Relaxed structures: I41/amd YSi2(103) on C2/m TaAs2(10-1)

4 cells of YSi2(103) on 5 of TaAs2(10-1), with [3-1-1] along [111]; the film is strained by +2.5% and −2.8% in the plane and +0.3% along its normal. The learned potential PET-MAD placed the film on the substrate, for up to three pairs of terminations. DFT then relaxed up to 6 Å on each side of the interface, with the rest of the substrate held and the rest of the film rigid, and the same atoms of each slab alone.

The interface (80 As, 64 Si, 40 Ta and 32 Y atoms), relaxed in r2SCAN+rVV10:
216
Lattice="3.4061 8.6994 0 -13.6245 8.6994 0 0 0 40.32" pbc="T T F"
As -10.219 8.261 7.016
As -6.813 8.261 7.016
As -3.407 8.261 7.016
As -0.001 8.261 7.016
As -10.219 16.96 7.016
As -3.41 3.187 7.486
As -0.004 3.187 7.486
As -10.222 11.886 7.486
As -6.816 11.886 7.486
As -3.41 11.886 7.486
Ta -1.71 1.33 8.188
Ta -11.928 10.029 8.188
Ta -8.522 10.029 8.188
Ta -5.116 10.029 8.188
Ta -1.71 10.029 8.188
Ta -8.519 7.108 8.732
Ta -5.113 7.108 8.732
Ta -1.707 7.108 8.732
Ta 1.7 7.108 8.732
Ta -8.519 15.807 8.732
As -6.811 5.057 9.054
As -3.405 5.057 9.054
As 0.001 5.057 9.054
As -10.217 13.756 9.054
As -6.811 13.756 9.054
As -0.004 0.095 9.919
As -10.223 8.794 9.919
As -6.817 8.794 9.919
As -3.41 8.794 9.919
As -0.004 8.794 9.919
As -1.704 2.545 10.547
As -11.923 11.244 10.547
As -8.517 11.244 10.547
As -5.111 11.244 10.547
As -1.704 11.244 10.547
As -8.518 6.249 11.215
As -5.112 6.249 11.215
As -1.706 6.249 11.215
As 1.7 6.249 11.215
As -8.518 14.949 11.215
Ta -3.409 4.282 11.705
Ta -0.002 4.282 11.705
Ta -10.221 12.982 11.705
Ta -6.815 12.982 11.705
Ta -3.409 12.982 11.705
Ta 0 1.329 12.291
Ta -10.218 10.028 12.291
Ta -6.812 10.028 12.291
Ta -3.406 10.028 12.291
Ta 0 10.028 12.291
As -11.921 8.058 12.824
As -8.515 8.058 12.824
As -5.109 8.058 12.824
As -1.703 8.058 12.824
As 1.703 8.058 12.824
As -1.703 3.064 13.47
As -11.921 11.764 13.47
As -8.515 11.764 13.47
As -5.109 11.764 13.47
As -1.703 11.764 13.47
As -6.812 5.495 14.18
As -3.406 5.495 14.18
As 0 5.495 14.18
As -10.218 14.194 14.18
As -6.812 14.194 14.18
As 0 0.502 14.826
As -10.218 9.201 14.826
As -6.812 9.201 14.826
As -3.406 9.201 14.826
As 0 9.201 14.826
Ta -8.515 7.231 15.359
Ta -5.109 7.231 15.359
Ta -1.703 7.231 15.359
Ta 1.703 7.231 15.359
Ta -8.515 15.93 15.359
Ta -1.697 4.278 15.942
Ta -11.922 12.973 15.944
Ta -8.511 12.982 15.913
Ta -5.099 12.98 15.929
Ta -5.112 4.275 15.963
As -3.404 2.324 16.428
As -0.011 2.324 16.429
As -10.208 11.023 16.426
As -6.807 11.031 16.44
As -3.421 11.012 16.449
As -6.815 6.033 17.129
As -3.4 5.997 17.104
As 0.007 6.01 17.116
As -10.215 14.689 17.082
As -6.816 14.718 17.085
As -11.903 8.484 17.709
As -1.682 8.498 17.739
As 1.705 8.48 17.706
As -8.498 8.441 17.782
As -5.152 8.46 17.803
As -8.508 12.177 18.502
As -5.118 12.185 18.528
As -5.112 3.489 18.6
As -1.664 3.482 18.593
As -11.914 12.183 18.585
Ta 0.007 1.471 18.89
Ta -10.225 10.187 18.897
Ta -6.836 10.173 18.938
Ta -3.429 10.165 18.941
Ta 0.05 10.176 18.892
Ta -3.357 7.314 19.447
Ta -10.211 15.954 19.4
Ta -10.224 7.244 19.452
Ta 0.038 7.294 19.51
Ta -6.875 7.263 19.664
As -8.522 14.121 20.15
As -5.086 5.414 20.152
As -5.125 14.028 20.193
As 1.868 5.397 20.311
As -1.767 5.393 20.393
As -11.942 8.957 20.551
As 1.787 8.979 20.569
As -8.594 9.092 20.706
As -5.073 9.127 20.747
As -1.676 9.137 20.673
Si -7.128 11.108 21.352
Si 0.167 6.029 21.809
Si -9.228 12.338 21.779
Si -3.245 6.865 21.932
Si -7.864 7.076 22.42
Si -4.694 4.9 22.534
Si -1.241 2.72 22.614
Y -3.027 10.937 22.666
Y -6.358 13.483 22.718
Y -9.774 15.499 22.723
Si -11.516 9.408 22.839
Y 0.316 8.865 22.905
Si -3.507 3.022 23.443
Si -10.198 7.497 23.375
Si -5.855 10.698 23.351
Y -11.962 12.234 23.448
Si -6.843 5.2 23.524
Si -0.113 0.953 23.596
Y -5.343 7.843 23.572
Y -8.656 9.951 23.605
Y -1.773 5.376 23.72
Si -2.441 8.302 23.82
Si 1.147 6.347 24.019
Si -9.032 12.985 24.078
Si -4.538 12.363 24.924
Si -1.131 10.308 25.018
Si -7.797 14.827 24.984
Si 2.373 8.141 25.057
Si -6.506 9.555 25.601
Si -3.256 7.17 25.739
Si -9.934 11.542 25.73
Y -1.471 2.43 25.838
Si 0.29 4.995 25.777
Y -8.28 6.816 25.768
Y -4.905 4.598 25.859
Y -11.684 8.976 25.885
Si -5.457 7.637 26.496
Y -0.269 7.871 26.532
Si -8.674 9.728 26.535
Si -12.102 11.87 26.483
Y -7.066 12.306 26.514
Y -10.439 14.408 26.535
Si -1.935 5.388 26.558
Y -3.679 10.05 26.568
Si 2.668 8.644 27.312
Si -0.738 10.819 27.312
Si -4.144 12.993 27.312
Si -7.55 15.168 27.312
Si 0.522 1.744 28.06
Si -2.884 3.919 28.06
Si -6.29 6.094 28.06
Si -9.696 8.269 28.06
Y -0.005 4.649 28.774
Y -3.411 6.824 28.774
Si 1.696 7.182 28.825
Y -6.817 8.999 28.774
Si -1.71 9.357 28.825
Y -10.223 11.174 28.774
Si -5.116 11.532 28.825
Si -8.522 13.707 28.825
Si -0.486 7.535 29.546
Si -3.892 9.71 29.546
Si -7.298 11.885 29.546
Si -10.705 14.06 29.546
Y 1.207 10.06 29.584
Y -2.199 12.235 29.584
Y -5.605 14.41 29.584
Y -9.012 16.585 29.584
Si 0.696 2.09 30.326
Si -2.71 4.264 30.326
Si -6.117 6.439 30.326
Si -9.523 8.614 30.326
Si -1.469 6.122 31.096
Si -4.875 8.297 31.096
Si -8.281 10.472 31.096
Si -11.687 12.647 31.096
Y 1.416 6.814 31.894
Y -1.99 8.989 31.894
Y -5.396 11.164 31.894
Y -8.802 13.338 31.894
Si -0.231 0.679 31.957
Si -3.637 2.854 31.957
Si -7.043 5.029 31.957
Si -10.449 7.203 31.957
Y -0.696 3.634 32.496
Y -4.103 5.809 32.496
Y -7.509 7.984 32.496
Y -10.915 10.158 32.496
Si 0.98 9.713 32.805
Si -2.426 11.888 32.805
Si -5.833 14.063 32.805
Si -9.239 16.237 32.805
Si -1.297 6.403 33.356
Si -4.704 8.578 33.356
Si -8.11 10.753 33.356
Si -11.516 12.928 33.356

The strained slab of I41/amd YSi2(103) alone (64 Si and 32 Y atoms), relaxed in r2SCAN+rVV10:
96
Lattice="3.4061 8.6994 0 -13.6245 8.6994 0 0 0 25.6" pbc="T T F"
Si 1.087 6.101 7.136
Si -2.319 8.276 7.136
Si -5.725 10.451 7.136
Si -9.131 12.626 7.136
Si -1.122 2.838 7.728
Si -4.528 5.013 7.728
Si -7.934 7.188 7.728
Si -11.341 9.362 7.728
Y 0.524 8.89 8.014
Y -2.881 11.065 8.014
Y -6.287 13.24 8.014
Y -9.694 15.415 8.014
Si 0.038 0.92 8.398
Si -3.368 3.095 8.398
Si -6.774 5.27 8.398
Si -10.18 7.445 8.398
Y -1.604 5.708 8.613
Y -5.011 7.883 8.613
Y -8.417 10.057 8.613
Y -11.823 12.232 8.613
Si 1.296 6.407 9.382
Si -2.11 8.582 9.382
Si -5.516 10.757 9.382
Si -8.922 12.932 9.382
Si 2.536 8.28 10.146
Si -0.87 10.455 10.146
Si -4.276 12.63 10.146
Si -7.682 14.805 10.146
Y -1.398 2.429 10.898
Y -4.804 4.604 10.898
Si 0.302 4.983 10.919
Y -8.21 6.779 10.898
Si -3.104 7.158 10.919
Y -11.616 8.953 10.898
Si -6.51 9.333 10.919
Si -9.916 11.508 10.919
Si -1.896 5.309 11.614
Si -5.302 7.484 11.614
Si -8.709 9.659 11.614
Si -12.115 11.834 11.614
Y -0.181 7.86 11.703
Y -3.587 10.035 11.703
Y -6.993 12.21 11.703
Y -10.399 14.385 11.703
Si 2.697 8.575 12.441
Si -0.709 10.75 12.441
Si -4.115 12.925 12.441
Si -7.521 15.099 12.441
Si 0.552 1.676 13.189
Si -2.854 3.85 13.189
Si -6.261 6.025 13.189
Si -9.667 8.2 13.189
Y 0.024 4.58 13.903
Y -3.382 6.755 13.903
Y -6.788 8.93 13.903
Y -10.194 11.105 13.903
Si 1.725 7.114 13.954
Si -1.681 9.288 13.954
Si -5.087 11.463 13.954
Si -8.493 13.638 13.954
Si -0.457 7.466 14.675
Si -3.863 9.641 14.675
Y 1.236 9.992 14.713
Si -7.269 11.816 14.675
Y -2.17 12.167 14.713
Si -10.675 13.991 14.675
Y -5.576 14.341 14.713
Y -8.982 16.516 14.713
Si 0.725 2.021 15.454
Si -2.681 4.196 15.454
Si -6.087 6.37 15.454
Si -9.494 8.545 15.454
Si -1.44 6.054 16.225
Si -4.846 8.229 16.225
Si -8.252 10.403 16.225
Si -11.658 12.578 16.225
Y 1.445 6.745 17.023
Y -1.961 8.92 17.023
Y -5.367 11.095 17.023
Y -8.773 13.27 17.023
Si -0.202 0.61 17.086
Si -3.608 2.785 17.086
Si -7.014 4.96 17.086
Si -10.42 7.135 17.086
Y -0.667 3.565 17.625
Y -4.074 5.74 17.625
Y -7.48 7.915 17.625
Y -10.886 10.09 17.625
Si 1.009 9.644 17.934
Si -2.397 11.819 17.934
Si -5.803 13.994 17.934
Si -9.21 16.169 17.934
Si -1.268 6.334 18.485
Si -4.674 8.509 18.485
Si -8.08 10.684 18.485
Si -11.487 12.859 18.485
